Relaxed crystal structures

SrTiSiO5 (P21/c), relaxed in HSE06:
{"group": "P2_1/a", "cell": {"a": 7.136, "b": 8.892, "c": 6.714, "beta": 113.93}, "sites": [["Sr", "4e", 0.2449, 0.4192, 0.2539], ["Ti", "4e", 0.5116, 0.2523, 0.7517], ["Si", "4e", 0.7485, 0.4355, 0.2489], ["O", "4e", 0.7486, 0.3104, 0.7471], ["O", "4e", 0.9025, 0.3243, 0.4395], ["O", "4e", 0.0985, 0.1784, 0.0591], ["O", "4e", 0.3905, 0.4599, 0.6614], ["O", "4e", 0.6158, 0.0418, 0.8435]]}

Ba2Ti2Si3O12 (P213), relaxed in HSE06:
{"group": "P2_13", "cell": {"a": 9.991}, "sites": [["Ba", "4a", 0.0695, 0.0695, 0.0695], ["Ba", "4a", 0.2979, 0.2979, 0.2979], ["Ti", "4a", 0.5865, 0.5865, 0.5865], ["Ti", "4a", 0.8616, 0.8616, 0.8616], ["Si", "12b", 0.629, 0.4527, 0.2788], ["O", "12b", 0.6509, 0.4986, 0.4315], ["O", "12b", 0.771, 0.4789, 0.2061], ["O", "12b", 0.5729, 0.3, 0.2731], ["O", "12b", 0.5249, 0.5463, 0.1937]]}

BaTiSiO5 (P21/c), relaxed in HSE06:
{"group": "P2_1/a", "cell": {"a": 6.939, "b": 8.905, "c": 7.866, "beta": 104.9}, "sites": [["Ba", "4e", 0.2145, 0.4252, 0.3555], ["Ti", "4e", 0.5656, 0.2611, 0.8497], ["Si", "4e", 0.718, 0.447, 0.2209], ["O", "4e", 0.791, 0.3011, 0.7775], ["O", "4e", 0.8457, 0.3649, 0.3952], ["O", "4e", 0.1148, 0.1857, 0.0798], ["O", "4e", 0.4602, 0.4534, 0.7338], ["O", "4e", 0.6337, 0.0514, 0.8594]]}

BaTiSiO5 (C2/c), relaxed in HSE06:
{"group": "C2/c", "cell": {"a": 6.879, "b": 9.136, "c": 7.197, "beta": 113.7}, "sites": [["Ba", "4e", 0, 0.3337, 0.25], ["Ti", "4a", 0, 0, 0], ["Si", "4e", 0, 0.6915, 0.25], ["O", "4e", 0, 0.0528, 0.25], ["O", "8f", 0.0827, 0.203, 0.6105], ["O", "8f", 0.1927, 0.4166, 0.895]]}

Ba6Sc2Ti4O17 (P63/mmc), relaxed in HSE06:
{"group": "P6_3/mmc", "cell": {"a": 5.82, "c": 29.057}, "sites": [["Ba", "2a", 0, 0, 0], ["Ba", "4f", "2/3", "1/3", 0.0899], ["Ba", "4f", "1/3", "2/3", 0.1815], ["Ba", "2b", 0, 0, 0.25], ["Sc", "4e", 0, 0, 0.128], ["Ti", "4f", "1/3", "2/3", 0.0577], ["Ti", "4f", "2/3", "1/3", 0.2032], ["O", "4f", "1/3", "2/3", 0.9975], ["O", "12k", 0.1653, 0.3306, 0.081], ["O", "12k", 0.8286, 0.6572, 0.1682], ["O", "6h", 0.5186, 0.0372, 0.25]]}

Sr4Ti4Ge5O22 (P21/c), relaxed in HSE06:
{"group": "P2_1/a", "cell": {"a": 14.189, "b": 5.638, "c": 12.114, "beta": 114.1}, "sites": [["Sr", "4e", 0.2349, 0.0147, 0.2606], ["Sr", "4e", 0.0507, 0.0155, 0.7494], ["Ge", "4e", 0.4054, -0.0001, 0.7267], ["Ge", "4e", 0.1485, 0.0073, 0.5385], ["Ge", "2d", 0.5, 0, 0.5], ["Ti", "4e", -0.0038, 0.2406, 0], ["Ti", "4e", 0.2772, 0.0006, 0.0003], ["O", "4e", 0.0559, 0.2543, 0.1771], ["O", "4e", 0.0657, 0.7459, 0.1771], ["O", "4e", 0.2912, 0.2535, 0.1137], ["O", "4e", 0.2894, 0.7543, 0.1138], ["O", "4e", 0.4116, 0.2667, 0.4191], ["O", "4e", 0.3895, 0.7805, 0.418], ["O", "4e", 0.0899, 0.005, 0.9993], ["O", "4e", 0.4055, -0.0043, -0.0009], ["O", "4e", 0.4757, 0.029, 0.6406], ["O", "4e", 0.271, 0.9739, 0.6617], ["O", "4e", 0.1414, 0.0015, 0.3962]]}

Ba4Ti4Ge5O22 (C2/m), relaxed in HSE06:
{"group": "C2/m", "cell": {"a": 14.601, "b": 5.654, "c": 12.419, "beta": 114.42}, "sites": [["Ba", "4i", 0.264, 0, 0.7401], ["Ba", "4i", 0.4485, 0, 0.2544], ["Ti", "4g", 0, 0.2592, 0], ["Ti", "4i", 0.219, 0, 0], ["Ge", "2c", 0, 0, 0.5], ["Ge", "4i", 0.0941, 0, 0.2731], ["Ge", "4i", 0.349, 0, 0.4611], ["O", "4i", 0.0239, 0, 0.3574], ["O", "4i", 0.094, 0, 0.001], ["O", "4i", 0.2275, 0, 0.3387], ["O", "4i", 0.354, 0, 0.5988], ["O", "4i", 0.4135, 0, 0.9998], ["O", "8j", 0.0604, 0.2401, 0.1749], ["O", "8j", 0.0985, 0.2431, 0.5764], ["O", "8j", 0.211, 0.2499, 0.8912]]}

BaSrTi2Si2O10 (Pc), relaxed in r2SCAN:
{"group": "Pc", "cell": {"a": 6.812, "b": 9.051, "c": 7.124, "beta": 112.86}, "sites": [["Ba", "2a", 0.253, 0.164, 0.246], ["Sr", "2a", 0.7067, 0.3333, 0.7766], ["Ti", "2a", 0.7493, 0.0064, 0.5331], ["Ti", "2a", 0.2119, 0.4957, 0.4904], ["Si", "2a", 0.2223, 0.1948, 0.7599], ["Si", "2a", 0.7339, 0.3126, 0.2618], ["O", "2a", 0.7102, 0.0583, 0.7606], ["O", "2a", 0.4076, 0.0931, 0.9214], ["O", "2a", 0.0344, 0.9206, 0.1138], ["O", "2a", 0.6618, 0.2134, 0.4179], ["O", "2a", 0.8261, 0.7983, 0.6306], ["O", "2a", 0.2448, 0.4445, 0.261], ["O", "2a", 0.5461, 0.4168, 0.1051], ["O", "2a", 0.9206, 0.5713, 0.9022], ["O", "2a", 0.3086, 0.2934, 0.6145], ["O", "2a", 0.1151, 0.6977, 0.3805]]}

SrTiSiO5 (P212121), relaxed in HSE06:
{"group": "P2_12_12_1", "cell": {"a": 7.939, "b": 5.947, "c": 8.92}, "sites": [["Sr", "4a", 0.5984, 0.7086, 0.0991], ["Ti", "4a", 0.96, -0.0385, 0.2721], ["Si", "4a", 0.3606, 0.277, 0.0389], ["O", "4a", 0.186, 0.258, 0.1466], ["O", "4a", 0.5053, 0.3275, 0.1578], ["O", "4a", 0.3462, 0.492, 0.924], ["O", "4a", 0.3869, 0.0396, 0.9487], ["O", "4a", 0.9022, 0.2531, 0.322]]}

PbTiSiO5 (C2/c), relaxed in HSE06:
{"group": "C2/c", "cell": {"a": 6.789, "b": 8.956, "c": 7.176, "beta": 114.54}, "sites": [["Pb", "4e", 0, 0.3251, 0.25], ["Ti", "4a", 0, 0, 0], ["Si", "4e", 0, 0.6848, 0.25], ["O", "4e", 0, 0.0595, 0.25], ["O", "8f", 0.0871, 0.2081, 0.6127], ["O", "8f", 0.1948, 0.4243, 0.8996]]}

La2Ti2Si2O11 (P21/c), relaxed in r2SCAN:
{"group": "P2_1/a", "cell": {"a": 13.266, "b": 5.903, "c": 11.933, "beta": 113.4}, "sites": [["La", "4e", 0.2599, 0.0184, 0.2812], ["La", "4e", 0.0471, 0.041, 0.7196], ["Si", "4e", 0.4284, -0.0005, 0.7426], ["Si", "4e", 0.1825, -0.0019, 0.5527], ["Ti", "4e", 0.9908, 0.243, -0.0012], ["Ti", "4e", 0.2628, -0.0132, -0.0065], ["O", "4e", 0.0606, 0.2628, 0.1788], ["O", "4e", 0.0826, 0.727, 0.1797], ["O", "4e", 0.2918, 0.2645, 0.1214], ["O", "4e", 0.2833, 0.748, 0.1139], ["O", "4e", 0.3759, 0.303, 0.3972], ["O", "4e", 0.354, 0.7219, 0.3953], ["O", "4e", 0.0941, 0.0116, 0.9944], ["O", "4e", 0.4072, -0.0109, 0.0081], ["O", "4e", 0.5314, 0.0484, 0.7103], ["O", "4e", 0.3151, 0.9658, 0.6227], ["O", "4e", 0.1454, -0.0122, 0.407]]}

Y2Ti2Si2O11 (P21/c), relaxed in r2SCAN:
{"group": "P2_1/a", "cell": {"a": 12.718, "b": 5.882, "c": 11.488, "beta": 111.58}, "sites": [["Y", "4e", 0.275, -0.0031, 0.2877], ["Y", "4e", 0.0458, 0.0445, 0.7222], ["Si", "4e", 0.4271, 0.0034, 0.7371], ["Si", "4e", 0.1812, 0.9831, 0.5502], ["Ti", "4e", 0.9876, 0.2483, 0.9993], ["Ti", "4e", 0.2546, 0.9674, 0.9899], ["O", "4e", 0.0588, 0.2619, 0.185], ["O", "4e", 0.0904, 0.7297, 0.1832], ["O", "4e", 0.2886, 0.2472, 0.1273], ["O", "4e", 0.279, 0.7449, 0.1177], ["O", "4e", 0.3736, 0.2893, 0.3885], ["O", "4e", 0.3574, 0.7052, 0.3936], ["O", "4e", 0.0909, 0.0147, 0.9787], ["O", "4e", 0.4078, 0.9813, 0.0111], ["O", "4e", 0.5374, 0.071, 0.711], ["O", "4e", 0.3187, 0.9679, 0.6087], ["O", "4e", 0.1395, 0.977, 0.3996]]}
